Relaxed surfaces of TeCa3SeS (P3m1)

Miller indices refer to the conventional cell with roughly a = 4.2 Å, c = 10.4 Å. A slab's termination, or an adsorbate's site, needn't be the most stable one. Unless it was free, the lattice is the bulk crystal's, which may come from another functional.

A (01-12) slab (15 Ca, 5 S, 5 Se and 5 Te atoms), relaxed in r2SCAN+rVV10 with the first 6 atoms held:
30
Lattice="4.2175 0 0 0 12.7003 0 0 0 27.1966" pbc="T T F"
Ca 2.109 6.49 13.486
Se 0 8.57 13.511
Ca 2.109 10.657 13.532
Te 0 4.213 13.598
S 0 12.649 13.62
Ca 2.109 1.936 13.711
Te 0 12.67 7.361
Ca 2.109 2.288 7.545
Se 0 4.396 7.51
Ca 2.109 6.497 7.716
S 0 8.477 7.747
Ca 2.109 10.422 7.797
Ca 0 4.383 10.478
Te 2.109 2.098 10.592
Se 2.109 6.461 10.578
Ca 0 8.565 10.574
S 2.109 10.571 10.631
Ca 0 12.533 10.625
Ca 0 0.043 16.524
Se 2.109 10.656 16.522
S 2.109 2.04 16.558
Te 2.109 6.335 16.571
Ca 0 8.599 16.576
Ca 0 4.035 16.677
Ca 2.109 2.132 19.356
Se 0 0.071 19.502
S 0 4.106 19.499
Ca 2.109 10.716 19.452
Ca 2.109 6.107 19.586
Te 0 8.442 19.832

A (11-20) slab (15 Ca, 5 S, 5 Se and 5 Te atoms), relaxed in r2SCAN+rVV10:
30
Lattice="7.3049 0 0 0 10.3893 0 0 0 23.455" pbc="T T F"
Te 7.288 10.363 7.174
Se 4.915 3.698 7.505
Ca 2.526 1.959 7.576
S 2.404 6.877 7.728
Ca 4.735 8.42 7.674
Ca 0.045 5.357 7.806
Ca 6.129 1.898 9.431
Ca 1.161 8.554 9.528
Te 3.644 0.041 9.588
Se 1.251 3.559 9.611
Ca 3.666 5.292 9.62
S 6.066 6.942 9.649
Te 7.272 0.052 11.727
Ca 2.467 1.943 11.727
Se 4.931 3.572 11.727
Ca 0.018 5.323 11.727
S 2.403 6.926 11.727
Ca 4.82 8.471 11.727
Se 1.251 3.559 13.844
Ca 3.666 5.292 13.835
S 6.066 6.942 13.806
Te 3.644 0.041 13.867
Ca 1.161 8.554 13.927
Ca 6.129 1.898 14.024
Ca 0.045 5.357 15.649
S 2.404 6.877 15.727
Ca 4.735 8.42 15.781
Ca 2.526 1.959 15.879
Se 4.915 3.698 15.95
Te 7.288 10.363 16.281

A (01-13) slab (30 Ca, 10 S, 10 Se and 10 Te atoms), relaxed in r2SCAN+rVV10 with the first 22 atoms held:
60
Lattice="8.435 0 0 -2.1087 15.0997 0 0 0 27.5853" pbc="T T F"
Se 0 9.564 11.589
Se 4.217 9.564 11.589
Ca 2.109 7.52 11.976
Ca 6.326 7.52 11.976
Te 0 5.311 12.536
Te 4.217 5.311 12.536
Ca 2.109 3.101 13.098
Ca 6.326 3.101 13.098
S 0 1.135 13.401
S 4.217 1.135 13.401
Ca 0 14.264 13.71
Ca 4.217 14.264 13.71
Se 2.109 12.215 14.102
Se 6.326 12.215 14.102
Ca 0 10.17 14.489
Ca 4.217 10.17 14.489
Te 2.109 7.961 15.049
Te 6.326 7.961 15.049
Ca 0 5.751 15.611
Ca 4.217 5.751 15.611
S 2.109 3.786 15.914
S 6.326 3.786 15.914
Te 6.327 14.765 7.256
Ca -0.175 12.721 8.195
Ca 4.393 12.722 8.195
S 2.109 11.051 8.399
S 6.326 10.807 8.528
Ca 0.011 8.947 8.814
Ca 4.206 8.947 8.814
Se 2.105 6.925 9.051
Se 6.331 6.908 9.054
Ca -0.005 4.851 9.512
Ca 4.223 4.883 9.514
Te 2.139 2.644 9.883
Te 6.296 2.638 9.886
Ca 0.001 0.467 10.285
Ca 4.216 0.554 10.674
S 0.033 13.613 10.863
S 4.185 13.612 10.863
Ca 2.109 11.648 11.215
Ca 6.326 11.619 11.248
Ca 0 1.793 16.228
Ca 4.217 1.818 16.213
Se -0.025 14.843 16.666
Se 4.243 14.842 16.666
Ca 6.328 12.717 16.931
Ca 2.107 12.804 17.33
Te -0.029 10.616 17.711
Te 4.247 10.626 17.709
Ca 2.118 8.391 18.044
Ca 6.317 8.363 18.043
S 0.002 6.393 18.363
S 4.214 6.415 18.357
Ca 2.086 4.508 18.605
Ca 6.35 4.506 18.606
Se 4.218 2.624 19.083
Se 0 2.392 19.205
Ca 2.288 0.606 19.436
Ca 6.146 0.605 19.435
Te 2.108 13.647 20.35

A (01-11) slab (30 Ca, 10 S, 10 Se and 10 Te atoms), relaxed in r2SCAN+rVV10 with the first 30 atoms held:
60
Lattice="8.435 0 0 -2.1087 11.0126 0 0 0 32.2486" pbc="T T F"
Se 2.109 5.442 12.054
Se 6.326 5.442 12.054
Ca 0 7.444 12.641
Ca 4.217 7.444 12.641
S 2.109 9.339 13.265
S 6.326 9.339 13.265
Ca 2.109 0.214 13.892
Ca 6.326 0.214 13.892
Te 0 2.436 14.401
Te 4.217 2.436 14.401
Ca 2.109 4.658 14.911
Ca 6.326 4.658 14.911
Se 0 6.653 15.5
Se 4.217 6.653 15.5
Ca 2.109 8.656 16.087
Ca 6.326 8.656 16.087
S 0 10.55 16.711
S 4.217 10.55 16.711
Ca 0 1.425 17.338
Ca 4.217 1.425 17.338
Te 2.109 3.648 17.847
Te 6.326 3.648 17.847
Ca 0 5.869 18.357
Ca 4.217 5.869 18.357
Se 2.109 7.864 18.946
Se 6.326 7.864 18.946
Ca 0 9.867 19.532
Ca 4.217 9.867 19.532
S 0 0.749 20.157
S 4.217 0.749 20.157
Te 0.001 0.335 7.108
Ca 1.915 2.446 8.057
Ca 6.516 2.443 8.056
Se 4.219 4.244 8.508
Se -0.005 4.446 8.641
Ca 2.131 6.31 9.323
Ca 6.305 6.33 9.331
S 0.024 8.144 9.903
S 4.196 8.135 9.896
Ca 6.335 10.078 10.005
Ca 2.103 9.914 10.533
Te 2.141 1.211 10.846
Te 6.295 1.202 10.845
Ca 4.22 3.452 11.412
Ca -0.002 3.453 11.461
Ca 2.111 2.64 20.748
Ca 6.324 2.65 20.804
Te -0.028 4.903 21.381
Te 4.246 4.91 21.382
Ca 6.331 7.2 21.746
Ca 2.103 7.016 22.318
Se -0.013 9.057 22.401
Se 4.229 9.063 22.404
Ca 2.125 10.992 22.828
Ca 6.308 11.007 22.839
S 2.112 1.758 23.435
S 6.326 1.943 23.578
Ca 0.192 3.596 24.117
Ca 4.03 3.595 24.118
Te 2.11 5.651 25.166
